Relaxed structures from a DFT study of a single Ir adatom on one layer of pseudomorphic Ru on Ir(111)

They can include metastable forms and reference structures, such as a clean host or a free molecule. Learned potentials proposed many of the starting structures, and made any amorphous part.

A clean slab (Ir48Ru16), relaxed in r2SCAN+rVV10 with the first 32 atoms held:
64
Lattice="10.8442 0 0 5.4221 9.3913 0 0 0 22.1" pbc="T T F"
Ir 1.355 0.783 2
Ir 4.067 0.783 2
Ir 6.778 0.783 2
Ir 9.489 0.783 2
Ir 2.711 3.13 2
Ir 5.422 3.13 2
Ir 8.133 3.13 2
Ir 10.844 3.13 2
Ir 4.067 5.478 2
Ir 6.778 5.478 2
Ir 9.489 5.478 2
Ir 12.2 5.478 2
Ir 5.422 7.826 2
Ir 8.133 7.826 2
Ir 10.844 7.826 2
Ir 13.555 7.826 2
Ir 2.711 1.565 4.214
Ir 5.422 1.565 4.214
Ir 8.133 1.565 4.214
Ir 10.844 1.565 4.214
Ir 4.067 3.913 4.214
Ir 6.778 3.913 4.214
Ir 9.489 3.913 4.214
Ir 12.2 3.913 4.214
Ir 5.422 6.261 4.214
Ir 8.133 6.261 4.214
Ir 10.844 6.261 4.214
Ir 13.555 6.261 4.214
Ir 6.778 8.609 4.214
Ir 9.489 8.609 4.214
Ir 12.2 8.609 4.214
Ir 14.911 8.609 4.214
Ir 0 0 6.442
Ir 2.711 0 6.442
Ir 5.422 0 6.442
Ir 8.133 0 6.442
Ir 1.355 2.348 6.442
Ir 4.067 2.348 6.442
Ir 6.778 2.348 6.442
Ir 9.489 2.348 6.442
Ir 2.711 4.696 6.442
Ir 5.422 4.696 6.442
Ir 8.133 4.696 6.442
Ir 10.844 4.696 6.442
Ir 4.067 7.043 6.442
Ir 6.778 7.043 6.442
Ir 9.489 7.043 6.442
Ir 12.2 7.043 6.442
Ru 1.355 0.783 8.544
Ru 4.067 0.783 8.544
Ru 6.778 0.783 8.544
Ru 9.489 0.783 8.544
Ru 2.711 3.13 8.544
Ru 5.422 3.13 8.544
Ru 8.133 3.13 8.544
Ru 10.844 3.13 8.544
Ru 4.067 5.478 8.544
Ru 6.778 5.478 8.544
Ru 9.489 5.478 8.544
Ru 12.2 5.478 8.544
Ru 5.422 7.826 8.544
Ru 8.133 7.826 8.544
Ru 10.844 7.826 8.544
Ru 13.555 7.826 8.544

A clean slab (Ir48Ru16), relaxed in PBEsol with the first 32 atoms held:
64
Lattice="10.834 0 0 5.417 9.3825 0 0 0 22.0792" pbc="T T F"
Ir 1.354 0.782 1.998
Ir 4.063 0.782 1.998
Ir 6.771 0.782 1.998
Ir 9.48 0.782 1.998
Ir 2.708 3.127 1.998
Ir 5.417 3.127 1.998
Ir 8.126 3.127 1.998
Ir 10.834 3.127 1.998
Ir 4.063 5.473 1.998
Ir 6.771 5.473 1.998
Ir 9.48 5.473 1.998
Ir 12.188 5.473 1.998
Ir 5.417 7.819 1.998
Ir 8.126 7.819 1.998
Ir 10.834 7.819 1.998
Ir 13.543 7.819 1.998
Ir 2.708 1.564 4.21
Ir 5.417 1.564 4.21
Ir 8.126 1.564 4.21
Ir 10.834 1.564 4.21
Ir 4.063 3.909 4.21
Ir 6.771 3.909 4.21
Ir 9.48 3.909 4.21
Ir 12.188 3.909 4.21
Ir 5.417 6.255 4.21
Ir 8.126 6.255 4.21
Ir 10.834 6.255 4.21
Ir 13.543 6.255 4.21
Ir 6.771 8.601 4.21
Ir 9.48 8.601 4.21
Ir 12.188 8.601 4.21
Ir 14.897 8.601 4.21
Ir 0 0 6.431
Ir 2.708 0 6.431
Ir 5.417 0 6.431
Ir 8.125 0 6.431
Ir 1.354 2.346 6.431
Ir 4.063 2.346 6.431
Ir 6.771 2.346 6.431
Ir 9.48 2.346 6.431
Ir 2.709 4.691 6.431
Ir 5.417 4.691 6.431
Ir 8.126 4.691 6.431
Ir 10.834 4.691 6.431
Ir 4.063 7.037 6.431
Ir 6.771 7.037 6.431
Ir 9.48 7.037 6.431
Ir 12.188 7.037 6.431
Ru 1.354 0.782 8.53
Ru 4.063 0.782 8.53
Ru 6.771 0.782 8.53
Ru 9.48 0.782 8.53
Ru 2.708 3.127 8.53
Ru 5.417 3.127 8.53
Ru 8.126 3.127 8.53
Ru 10.834 3.127 8.53
Ru 4.063 5.473 8.53
Ru 6.771 5.473 8.53
Ru 9.48 5.473 8.53
Ru 12.188 5.473 8.53
Ru 5.417 7.819 8.53
Ru 8.126 7.819 8.53
Ru 10.834 7.819 8.53
Ru 13.543 7.819 8.53

A clean slab (Ir48Ru16), relaxed in RPBE with the first 32 atoms held:
64
Lattice="10.9924 0 0 5.4962 9.5197 0 0 0 22.4021" pbc="T T F"
Ir 1.374 0.793 2.027
Ir 4.122 0.793 2.027
Ir 6.87 0.793 2.027
Ir 9.618 0.793 2.027
Ir 2.748 3.173 2.027
Ir 5.496 3.173 2.027
Ir 8.244 3.173 2.027
Ir 10.992 3.173 2.027
Ir 4.122 5.553 2.027
Ir 6.87 5.553 2.027
Ir 9.618 5.553 2.027
Ir 12.366 5.553 2.027
Ir 5.496 7.933 2.027
Ir 8.244 7.933 2.027
Ir 10.992 7.933 2.027
Ir 13.741 7.933 2.027
Ir 2.748 1.587 4.271
Ir 5.496 1.587 4.271
Ir 8.244 1.587 4.271
Ir 10.992 1.587 4.271
Ir 4.122 3.967 4.271
Ir 6.87 3.967 4.271
Ir 9.618 3.967 4.271
Ir 12.367 3.967 4.271
Ir 5.496 6.346 4.271
Ir 8.244 6.346 4.271
Ir 10.992 6.346 4.271
Ir 13.741 6.346 4.271
Ir 6.87 8.726 4.271
Ir 9.618 8.726 4.271
Ir 12.366 8.726 4.271
Ir 15.115 8.726 4.271
Ir 0 0 6.525
Ir 2.748 0 6.525
Ir 5.496 0 6.525
Ir 8.244 0 6.525
Ir 1.374 2.38 6.525
Ir 4.122 2.38 6.525
Ir 6.87 2.38 6.525
Ir 9.618 2.38 6.525
Ir 2.748 4.76 6.525
Ir 5.496 4.76 6.525
Ir 8.244 4.76 6.525
Ir 10.992 4.76 6.525
Ir 4.122 7.14 6.525
Ir 6.87 7.14 6.525
Ir 9.618 7.14 6.525
Ir 12.367 7.14 6.525
Ru 1.374 0.793 8.656
Ru 4.122 0.793 8.656
Ru 6.87 0.793 8.656
Ru 9.618 0.793 8.656
Ru 2.748 3.173 8.656
Ru 5.496 3.173 8.656
Ru 8.244 3.173 8.656
Ru 10.992 3.173 8.656
Ru 4.122 5.553 8.656
Ru 6.87 5.553 8.656
Ru 9.618 5.553 8.656
Ru 12.366 5.553 8.656
Ru 5.496 7.933 8.656
Ru 8.244 7.933 8.656
Ru 10.992 7.933 8.656
Ru 13.741 7.933 8.656
